Relaxed structures: Fm-3m Pd(100) on I41/amd YSi2(001)

10 cells of Pd(100) on 5 of YSi2(001), with [021] along [2-10]; the film is strained by +1.4% and +1.4% in the plane and −2.2% along its normal. The learned potential PET-MAD placed the film on the substrate, for up to three pairs of terminations. DFT then relaxed up to 6 Å on each side of the interface, with the rest of the substrate held and the rest of the film rigid, and the same atoms of each slab alone.

The interface (Pd60Si40Y20), relaxed in r2SCAN+rVV10:
120
Lattice="3.9527 7.9054 0 -7.9054 3.9527 0 0 0 38.4" pbc="T T F"
Si -5.926 3.947 7.189
Si -1.973 3.947 7.189
Si -5.926 7.899 7.189
Si -1.973 7.9 7.189
Si 1.979 7.9 7.189
Y -3.948 1.973 8.284
Y 0.004 1.974 8.284
Y -3.948 5.926 8.284
Y 0.004 5.926 8.284
Y -3.948 9.879 8.284
Si -5.926 3.949 9.476
Si -1.973 3.949 9.476
Si -5.926 7.902 9.476
Si -1.973 7.902 9.476
Si 1.98 7.902 9.476
Si -1.973 1.973 10.725
Si -5.926 5.926 10.725
Si -1.973 5.926 10.725
Si 1.98 5.926 10.725
Si -1.973 9.879 10.725
Y -3.953 3.951 11.917
Y 0 3.952 11.917
Y -3.953 7.904 11.917
Y 0 7.904 11.917
Y 3.953 7.904 11.917
Si -1.976 1.976 13.034
Si -5.929 5.929 13.034
Si -1.976 5.929 13.034
Si 1.976 5.929 13.034
Si -1.976 9.882 13.034
Si -3.953 1.976 14.286
Si 0 1.976 14.286
Si -3.953 5.929 14.286
Si 0 5.929 14.286
Si -3.953 9.882 14.286
Y -1.98 3.951 15.405
Y 1.976 3.951 15.429
Y -1.991 7.919 15.428
Y 1.961 7.898 15.431
Y -5.919 3.956 15.459
Si -0.006 1.958 16.626
Si -3.966 2.059 16.647
Si -0.077 5.926 16.617
Si -3.961 9.912 16.634
Si -3.88 5.909 16.652
Si -0.068 7.917 17.802
Si -0.1 3.973 17.869
Si -3.935 7.914 17.889
Si -7.894 3.955 18.005
Si -3.946 3.997 18.043
Y -5.913 6.024 18.746
Y -1.984 1.984 18.83
Y 1.894 5.926 18.767
Y -1.995 9.828 18.893
Y -1.989 5.976 19.213
Si 0.151 8.081 20.068
Si 0.123 3.762 20.17
Si -4.549 4.02 20.407
Si 0.124 0.31 20.488
Si -4.32 9.732 21.158
Pd -3.629 2.175 21.459
Pd 2.048 7.494 21.47
Pd -3.107 7.866 21.474
Pd -0.919 2.17 21.581
Pd 1.923 4.287 21.567
Pd -6.108 5.539 21.62
Pd -2.335 10.721 21.719
Pd -3.368 5.266 21.808
Pd -0.786 4.906 21.859
Pd -0.591 7.493 22.036
Pd -4.3 9.573 23.528
Pd 0.05 0.441 23.573
Pd 0.505 3.202 23.699
Pd -2.287 3.541 23.678
Pd -4.988 4.019 23.726
Pd 0.883 5.99 23.712
Pd -4.689 6.812 23.665
Pd 1.248 8.781 23.731
Pd -1.531 9.19 23.777
Pd -2.018 6.344 23.869
Pd -1.101 2.007 25.599
Pd -3.884 2.429 25.636
Pd 2.051 4.415 25.594
Pd -0.716 4.766 25.608
Pd -6.271 5.582 25.584
Pd 2.462 7.166 25.579
Pd -0.32 7.56 25.615
Pd -3.136 8.01 25.621
Pd -2.726 10.76 25.58
Pd -3.524 5.184 25.66
Pd 0.062 0.453 27.494
Pd 0.457 3.22 27.494
Pd -2.309 3.615 27.494
Pd -5.076 4.01 27.494
Pd 0.853 5.987 27.494
Pd -1.914 6.382 27.494
Pd -4.681 6.777 27.494
Pd 1.248 8.753 27.494
Pd -1.519 9.149 27.494
Pd -4.286 9.544 27.494
Pd -1.123 2.034 29.379
Pd -3.89 2.429 29.379
Pd 2.039 4.405 29.379
Pd -0.728 4.801 29.379
Pd -3.495 5.196 29.379
Pd -6.262 5.591 29.379
Pd 2.434 7.172 29.379
Pd -0.333 7.568 29.379
Pd -3.1 7.963 29.379
Pd -2.705 10.73 29.379
Pd 0.064 0.453 31.254
Pd 0.459 3.22 31.254
Pd -2.308 3.615 31.254
Pd -5.075 4.01 31.254
Pd 0.854 5.987 31.254
Pd -1.913 6.382 31.254
Pd -4.679 6.777 31.254
Pd 1.25 8.754 31.254
Pd -1.517 9.149 31.254
Pd -4.284 9.544 31.254

The strained slab of Fm-3m Pd(100) alone (Pd60), relaxed in r2SCAN+rVV10:
60
Lattice="3.9527 7.9054 0 -7.9054 3.9527 0 0 0 23.04" pbc="T T F"
Pd -1.138 2.034 6.819
Pd -3.904 2.428 6.818
Pd 2.026 4.406 6.819
Pd -0.741 4.802 6.819
Pd -3.508 5.195 6.819
Pd -6.277 5.592 6.818
Pd 2.421 7.172 6.82
Pd -0.347 7.565 6.818
Pd -3.112 7.963 6.819
Pd -2.719 10.729 6.819
Pd 0.048 0.453 8.705
Pd 0.443 3.22 8.704
Pd -2.324 3.614 8.705
Pd -5.091 4.009 8.703
Pd 0.839 5.986 8.706
Pd -1.928 6.381 8.706
Pd -4.696 6.776 8.704
Pd 1.233 8.752 8.705
Pd -1.532 9.148 8.705
Pd -4.3 9.543 8.705
Pd -1.139 2.033 10.589
Pd -3.905 2.428 10.59
Pd 2.024 4.404 10.59
Pd -0.743 4.8 10.59
Pd -3.511 5.195 10.59
Pd -6.277 5.59 10.589
Pd 2.42 7.171 10.59
Pd -0.348 7.567 10.591
Pd -3.115 7.962 10.59
Pd -2.719 10.729 10.59
Pd 0.047 0.451 12.464
Pd 0.442 3.218 12.464
Pd -2.324 3.614 12.464
Pd -5.091 4.009 12.464
Pd 0.838 5.985 12.464
Pd -1.929 6.38 12.464
Pd -4.696 6.776 12.464
Pd 1.233 8.752 12.464
Pd -1.534 9.147 12.464
Pd -4.301 9.543 12.464
Pd -1.138 2.033 14.349
Pd -3.905 2.428 14.349
Pd 2.024 4.404 14.349
Pd -0.743 4.799 14.349
Pd -3.51 5.195 14.349
Pd -6.277 5.59 14.349
Pd 2.419 7.171 14.349
Pd -0.348 7.566 14.349
Pd -3.115 7.962 14.349
Pd -2.72 10.729 14.349
Pd 0.049 0.452 16.224
Pd 0.444 3.219 16.224
Pd -2.323 3.614 16.224
Pd -5.09 4.009 16.224
Pd 0.839 5.986 16.224
Pd -1.927 6.381 16.224
Pd -4.694 6.776 16.224
Pd 1.235 8.752 16.224
Pd -1.532 9.148 16.224
Pd -4.299 9.543 16.224
